Relaxed surfaces of WV2O6 (P42/mnm)

Miller indices refer to the conventional cell with roughly a = 4.6 Å, c = 9.0 Å. A slab's termination, or an adsorbate's site, needn't be the most stable one. Unless it was free, the lattice is the bulk crystal's, which may come from another functional.

A (110) slab (36 O, 12 V and 6 W atoms, net moment 2 μB), relaxed in r2SCAN+U:
54
Lattice="6.5435 0 0 0 8.9625 0 0 0 24.001" pbc="T T F"
O 0.013 3.07 6.232
O 6.538 5.978 6.223
O 6.522 8.859 6.249
O 4.51 1.38 7.236
O 2.004 1.377 7.255
O 1.991 4.522 7.3
O 4.571 4.498 7.337
W 6.524 4.511 7.302
O 2.019 7.593 7.31
O 4.477 7.56 7.277
V 6.524 7.569 7.28
V 6.532 1.5 7.505
V 3.262 3.011 7.513
V 3.26 5.964 7.632
W 3.255 0.011 7.655
O 0 5.93 8.749
O 0.01 3.062 8.755
O 6.521 8.906 8.815
O 3.273 2.976 9.338
O 3.273 0.019 9.423
O 3.275 5.97 9.465
V 3.26 1.608 10.747
O 1.394 4.487 10.75
V 6.54 5.96 10.728
W 6.519 0.01 10.768
O 1.26 1.412 10.75
O 5.257 1.418 10.754
V 6.541 3.008 10.758
W 3.269 4.396 10.751
O 5.166 4.487 10.753
V 3.25 7.435 10.757
O 1.297 7.533 10.763
O 5.217 7.541 10.763
O 3.273 5.963 12.042
O 3.271 0.024 12.077
O 3.273 2.98 12.158
O 6.527 8.933 12.713
O 0.013 3.046 12.756
O 0.001 5.914 12.768
W 3.259 0.003 13.849
V 3.264 5.953 13.876
V 3.265 2.998 13.982
V 6.536 1.5 14.094
O 2.029 1.365 14.244
O 1.989 4.509 14.21
O 4.575 4.489 14.177
W 6.53 4.511 14.175
O 4.488 7.545 14.222
V 6.53 7.547 14.227
O 2.021 7.571 14.199
O 4.491 1.367 14.258
O 6.527 8.867 15.241
O 0.007 3.041 15.255
O 6.542 5.968 15.281

A (110) slab with H added as an adsorbate (1 H, 36 O, 12 V and 6 W atoms, net moment 3 μB), relaxed in r2SCAN+U with the first 18 atoms held:
55
Lattice="6.5435 0 0 0 8.9625 0 0 0 24.001" pbc="T T F"
O 0.013 3.07 6.232
O 6.538 5.978 6.223
O 6.522 8.859 6.249
O 4.51 1.38 7.236
O 2.004 1.377 7.255
O 1.991 4.522 7.3
O 4.571 4.498 7.337
W 6.524 4.511 7.302
O 2.019 7.593 7.31
O 4.477 7.56 7.277
V 6.524 7.569 7.28
V 6.532 1.5 7.505
V 3.262 3.011 7.513
V 3.26 5.964 7.632
W 3.255 0.011 7.655
O 0 5.93 8.749
O 0.01 3.062 8.755
O 6.521 8.906 8.815
O 3.275 2.978 9.342
O 3.266 0.016 9.425
O 3.279 5.974 9.466
V 0 5.97 10.649
V 3.245 1.603 10.75
O 1.404 4.499 10.729
O 5.18 4.5 10.745
O 5.204 7.536 10.743
W 6.496 0.007 10.806
O 1.245 1.413 10.781
O 5.251 1.422 10.777
V 0.002 3.013 10.751
W 3.272 4.404 10.752
V 3.238 7.435 10.772
O 1.286 7.525 10.762
O 3.273 0.028 12.088
O 3.272 5.959 12.065
O 3.274 2.99 12.153
O 0.02 5.892 12.72
O 6.487 8.871 12.731
O 0.039 3.124 12.793
W 3.23 0.02 13.866
V 3.237 5.969 13.909
V 3.241 2.995 13.976
W 6.491 4.629 14.035
V 6.501 1.515 14.102
O 4.597 4.474 14.148
O 1.975 7.596 14.196
O 1.99 1.366 14.257
O 4.459 1.398 14.288
O 1.985 4.502 14.278
O 4.455 7.538 14.272
V 6.502 7.672 14.344
O 6.534 5.996 15.266
O 6.504 3.123 15.444
O 6.498 8.881 15.437
H 0.589 3.122 16.167

A (110) slab with H added as an adsorbate (1 H, 36 O, 12 V and 6 W atoms, net moment 1 μB), relaxed in r2SCAN+U with the first 18 atoms held:
55
Lattice="6.5435 0 0 0 8.9625 0 0 0 24.001" pbc="T T F"
O 0.013 3.07 6.232
O 6.538 5.978 6.223
O 6.522 8.859 6.249
O 4.51 1.38 7.236
O 2.004 1.377 7.255
O 1.991 4.522 7.3
O 4.571 4.498 7.337
W 6.524 4.511 7.302
O 2.019 7.593 7.31
O 4.477 7.56 7.277
V 6.524 7.569 7.28
V 6.532 1.5 7.505
V 3.262 3.011 7.513
V 3.26 5.964 7.632
W 3.255 0.011 7.655
O 0 5.93 8.749
O 0.01 3.062 8.755
O 6.521 8.906 8.815
O 3.275 2.974 9.338
O 3.265 0.02 9.424
O 3.281 5.963 9.47
O 1.248 1.431 10.739
O 5.242 1.42 10.739
V 0.001 2.998 10.684
O 1.402 4.479 10.741
V 0.001 5.958 10.728
W 6.494 0.02 10.802
V 3.244 1.614 10.755
W 3.269 4.384 10.76
O 5.182 4.467 10.76
V 3.235 7.431 10.759
O 1.282 7.527 10.783
O 5.215 7.54 10.779
O 3.272 5.945 12.04
O 3.259 0.022 12.074
O 3.269 2.974 12.181
O 6.511 0.021 12.71
O 0.046 3.051 12.748
O 0.016 5.862 12.821
V 3.26 5.924 13.877
W 3.245 8.922 13.855
V 3.257 2.948 14.011
W 6.515 4.329 14.067
V 6.513 7.462 14.142
O 4.604 4.463 14.155
O 2.013 7.531 14.194
O 4.472 7.491 14.214
O 2.022 1.32 14.267
O 4.473 1.329 14.293
V 6.526 1.315 14.286
O 1.985 4.491 14.265
O 0.012 2.993 15.298
O 6.501 5.851 15.444
O 6.523 8.843 15.359
H 0.539 5.871 16.206

A (110) slab with H added as an adsorbate (1 H, 36 O, 12 V and 6 W atoms, net moment 3 μB), relaxed in r2SCAN+U with the first 18 atoms held:
55
Lattice="6.5435 0 0 0 8.9625 0 0 0 24.001" pbc="T T F"
O 0.013 3.07 6.232
O 6.538 5.978 6.223
O 6.522 8.859 6.249
O 4.51 1.38 7.236
O 2.004 1.377 7.255
O 1.991 4.522 7.3
O 4.571 4.498 7.337
W 6.524 4.511 7.302
O 2.019 7.593 7.31
O 4.477 7.56 7.277
V 6.524 7.569 7.28
V 6.532 1.5 7.505
V 3.262 3.011 7.513
V 3.26 5.964 7.632
W 3.255 0.011 7.655
O 0 5.93 8.749
O 0.01 3.062 8.755
O 6.521 8.906 8.815
O 3.296 2.956 9.347
O 3.271 0.017 9.422
O 3.289 5.99 9.474
O 1.243 1.422 10.737
V 6.537 3.003 10.74
W 3.275 4.402 10.735
O 1.412 4.47 10.726
V 0.015 5.948 10.73
W 6.512 8.957 10.748
O 5.246 1.392 10.78
V 3.236 1.581 10.771
O 5.186 4.492 10.757
O 1.299 7.526 10.75
V 3.252 7.464 10.796
O 5.224 7.537 10.778
O 3.271 5.951 12.048
O 3.214 0.046 12.111
O 3.304 2.974 12.147
O 0.034 3.048 12.735
O 0.022 8.889 12.713
O 0.119 5.877 12.771
V 3.349 5.893 13.868
W 3.469 8.799 13.92
V 6.476 1.489 13.962
V 3.337 3.023 13.965
W 0.069 4.499 14.185
O 2.066 4.453 14.246
O 4.658 4.49 14.174
O 4.686 7.384 14.155
V 0.12 7.527 14.246
O 1.983 1.432 14.297
O 4.499 1.38 14.319
O 2.151 7.519 14.306
O 0.053 3.017 15.24
O 0.062 8.858 15.245
H 1.855 1.378 15.257
O 0.112 5.942 15.305

A (110) slab with H added as an adsorbate (1 H, 36 O, 12 V and 6 W atoms, net moment 1 μB), relaxed in r2SCAN+U with the first 18 atoms held:
55
Lattice="6.5435 0 0 0 8.9625 0 0 0 24.001" pbc="T T F"
O 0.013 3.07 6.232
O 6.538 5.978 6.223
O 6.522 8.859 6.249
O 4.51 1.38 7.236
O 2.004 1.377 7.255
O 1.991 4.522 7.3
O 4.571 4.498 7.337
W 6.524 4.511 7.302
O 2.019 7.593 7.31
O 4.477 7.56 7.277
V 6.524 7.569 7.28
V 6.532 1.5 7.505
V 3.262 3.011 7.513
V 3.26 5.964 7.632
W 3.255 0.011 7.655
O 0 5.93 8.749
O 0.01 3.062 8.755
O 6.521 8.906 8.815
O 3.283 2.964 9.334
O 3.263 0.025 9.435
O 3.272 5.991 9.455
V 0.003 5.923 10.649
O 1.288 1.377 10.748
V 0.013 3.007 10.743
O 1.341 4.437 10.748
W 3.28 4.441 10.73
O 5.237 1.402 10.751
V 3.265 1.598 10.781
O 5.248 4.461 10.794
V 3.254 7.44 10.787
O 1.288 7.538 10.764
O 5.214 7.545 10.754
W 6.519 8.938 10.783
O 3.274 0.037 12.104
O 3.242 2.907 12.131
O 3.25 5.99 12.063
O 0.081 5.902 12.733
O 6.497 8.914 12.731
O 0.05 3.055 12.831
W 3.225 0.006 13.869
V 3.247 6.001 13.914
V 3.248 2.994 13.965
W 6.51 4.659 14.05
V 6.502 1.546 14.069
O 4.645 4.473 14.076
O 1.961 1.434 14.303
O 2.007 4.475 14.291
O 1.969 7.542 14.27
O 4.483 7.483 14.297
V 6.51 7.675 14.348
O 4.464 1.491 14.351
O 6.539 5.992 15.294
O 6.515 3.107 15.426
O 6.488 8.936 15.391
H 0.719 3.06 16.029

A (110) slab with H added as an adsorbate (1 H, 36 O, 12 V and 6 W atoms, net moment 1 μB), relaxed in r2SCAN+U with the first 18 atoms held:
55
Lattice="6.5435 0 0 0 8.9625 0 0 0 24.001" pbc="T T F"
O 0.013 3.07 6.232
O 6.538 5.978 6.223
O 6.522 8.859 6.249
O 4.51 1.38 7.236
O 2.004 1.377 7.255
O 1.991 4.522 7.3
O 4.571 4.498 7.337
W 6.524 4.511 7.302
O 2.019 7.593 7.31
O 4.477 7.56 7.277
V 6.524 7.569 7.28
V 6.532 1.5 7.505
V 3.262 3.011 7.513
V 3.26 5.964 7.632
W 3.255 0.011 7.655
O 0 5.93 8.749
O 0.01 3.062 8.755
O 6.521 8.906 8.815
O 3.285 2.984 9.342
O 3.268 0.01 9.427
O 3.285 5.968 9.464
V 0.001 5.964 10.646
V 3.25 1.614 10.746
O 1.401 4.485 10.725
W 6.502 0.007 10.782
O 1.251 1.41 10.764
O 5.252 1.42 10.77
V 0.002 3.007 10.756
W 3.271 4.407 10.761
O 5.19 4.491 10.752
V 3.241 7.431 10.787
O 1.284 7.528 10.762
O 5.213 7.541 10.758
O 3.257 0.038 12.082
O 3.272 5.964 12.062
O 3.281 3.002 12.163
O 0.051 5.893 12.711
O 6.499 8.928 12.747
O 0.065 3.083 12.801
W 3.226 0.045 13.847
V 3.241 5.993 13.93
V 3.274 2.988 13.996
V 6.516 1.552 14.061
O 4.655 4.468 14.117
W 6.519 4.674 14.056
O 1.967 7.567 14.206
O 1.971 1.467 14.345
O 4.517 1.488 14.332
O 2.004 4.502 14.309
O 4.455 7.505 14.283
V 6.512 7.701 14.336
O 0.003 6.018 15.28
O 6.528 3.112 15.414
O 6.5 8.943 15.397
H 0.739 3.063 16.007

A (110) slab with H added as an adsorbate (1 H, 36 O, 12 V and 6 W atoms, net moment 1 μB), relaxed in r2SCAN+U with the first 18 atoms held:
55
Lattice="6.5435 0 0 0 8.9625 0 0 0 24.001" pbc="T T F"
O 0.013 3.07 6.232
O 6.538 5.978 6.223
O 6.522 8.859 6.249
O 4.51 1.38 7.236
O 2.004 1.377 7.255
O 1.991 4.522 7.3
O 4.571 4.498 7.337
W 6.524 4.511 7.302
O 2.019 7.593 7.31
O 4.477 7.56 7.277
V 6.524 7.569 7.28
V 6.532 1.5 7.505
V 3.262 3.011 7.513
V 3.26 5.964 7.632
W 3.255 0.011 7.655
O 0 5.93 8.749
O 0.01 3.062 8.755
O 6.521 8.906 8.815
O 3.26 2.979 9.337
O 3.271 0.019 9.424
O 3.261 5.969 9.466
O 5.255 1.428 10.736
V 3.255 1.612 10.745
O 5.154 4.481 10.749
V 6.534 5.956 10.739
W 6.513 0.014 10.757
O 1.259 1.402 10.761
V 6.538 3.009 10.772
W 3.268 4.397 10.754
O 1.385 4.481 10.762
V 3.245 7.434 10.756
O 1.293 7.543 10.779
O 5.216 7.532 10.755
O 3.27 5.966 12.047
O 3.294 0.026 12.075
O 3.273 2.976 12.162
O 6.47 8.941 12.708
O 6.537 3.042 12.776
O 6.521 5.907 12.77
W 3.228 0.001 13.842
V 3.239 5.955 13.884
V 3.242 2.999 13.983
V 6.513 1.489 14.066
V 6.499 7.46 14.069
O 1.988 7.592 14.15
O 1.991 1.371 14.226
O 1.973 4.505 14.221
O 4.549 4.481 14.185
W 6.494 4.486 14.238
O 4.472 1.372 14.31
O 4.44 7.555 14.282
O 6.526 3.042 15.316
O 6.516 5.932 15.314
O 0.002 8.937 15.387
H 5.82 8.953 16.018

A (110) slab with H added as an adsorbate (1 H, 36 O, 12 V and 6 W atoms, net moment 1 μB), relaxed in r2SCAN+U with the first 18 atoms held:
55
Lattice="6.5435 0 0 0 8.9625 0 0 0 24.001" pbc="T T F"
O 0.013 3.07 6.232
O 6.538 5.978 6.223
O 6.522 8.859 6.249
O 4.51 1.38 7.236
O 2.004 1.377 7.255
O 1.991 4.522 7.3
O 4.571 4.498 7.337
W 6.524 4.511 7.302
O 2.019 7.593 7.31
O 4.477 7.56 7.277
V 6.524 7.569 7.28
V 6.532 1.5 7.505
V 3.262 3.011 7.513
V 3.26 5.964 7.632
W 3.255 0.011 7.655
O 0 5.93 8.749
O 0.01 3.062 8.755
O 6.521 8.906 8.815
O 3.27 2.975 9.345
O 3.267 0.02 9.427
O 3.268 5.976 9.46
O 1.285 1.404 10.718
O 5.226 1.424 10.7
W 3.264 4.428 10.743
O 5.162 4.468 10.748
O 5.218 7.535 10.733
V 3.256 1.583 10.757
V 6.535 2.997 10.79
O 1.387 4.465 10.752
V 6.535 5.944 10.765
V 3.247 7.437 10.774
O 1.29 7.545 10.753
W 6.512 8.952 10.778
O 3.268 5.972 12.025
O 3.292 0.032 12.062
O 3.265 2.934 12.088
O 6.474 8.959 12.657
O 0.012 3.01 12.759
O 0.022 5.923 12.753
W 3.209 8.948 13.835
V 3.247 5.974 13.899
V 3.23 2.982 13.958
V 6.497 1.505 14.077
O 4.594 4.475 14.082
V 6.501 7.443 14.063
O 1.952 1.415 14.19
O 2.015 4.48 14.221
O 1.959 7.518 14.212
O 4.433 1.466 14.344
W 6.484 4.483 14.262
O 4.464 7.465 14.301
O 6.539 3.061 15.342
O 6.532 5.894 15.35
O 6.51 8.956 15.358
H 5.91 8.95 16.107

A (110) slab (36 O, 12 V and 6 W atoms, net moment 2 μB), relaxed in r2SCAN+U with the first 18 atoms held:
54
Lattice="6.5435 0 0 0 8.9625 0 0 0 24.001" pbc="T T F"
O 0.013 3.07 6.232
O 6.538 5.978 6.223
O 6.522 8.859 6.249
O 4.51 1.38 7.236
O 2.004 1.377 7.255
O 1.991 4.522 7.3
O 4.571 4.498 7.337
W 6.524 4.511 7.302
O 2.019 7.593 7.31
O 4.477 7.56 7.277
V 6.524 7.569 7.28
V 6.532 1.5 7.505
V 3.262 3.011 7.513
V 3.26 5.964 7.632
W 3.255 0.011 7.655
O 0 5.93 8.749
O 0.01 3.062 8.755
O 6.521 8.906 8.815
O 3.272 2.975 9.339
O 3.273 0.022 9.424
O 3.272 5.968 9.465
V 6.539 5.957 10.747
W 6.518 0.003 10.761
O 1.258 1.408 10.756
O 5.259 1.417 10.756
V 3.259 1.61 10.753
V 6.54 3.009 10.759
W 3.269 4.396 10.753
O 1.394 4.484 10.752
O 5.163 4.485 10.753
V 3.25 7.435 10.755
O 1.3 7.535 10.758
O 5.214 7.54 10.758
O 3.272 5.967 12.043
O 3.273 0.025 12.085
O 3.271 2.978 12.166
O 6.521 8.91 12.706
O 0.01 3.06 12.754
O 0.002 5.919 12.759
W 3.256 0.015 13.854
V 3.26 5.966 13.875
V 6.533 1.507 14.014
V 3.261 3.016 13.991
O 1.993 4.525 14.21
O 4.568 4.501 14.172
W 6.523 4.526 14.2
O 2.019 7.597 14.2
O 4.478 7.565 14.232
V 6.525 7.575 14.242
O 2.006 1.382 14.256
O 4.509 1.385 14.273
O 0.013 3.077 15.268
O 6.537 5.983 15.293
O 6.522 8.862 15.272
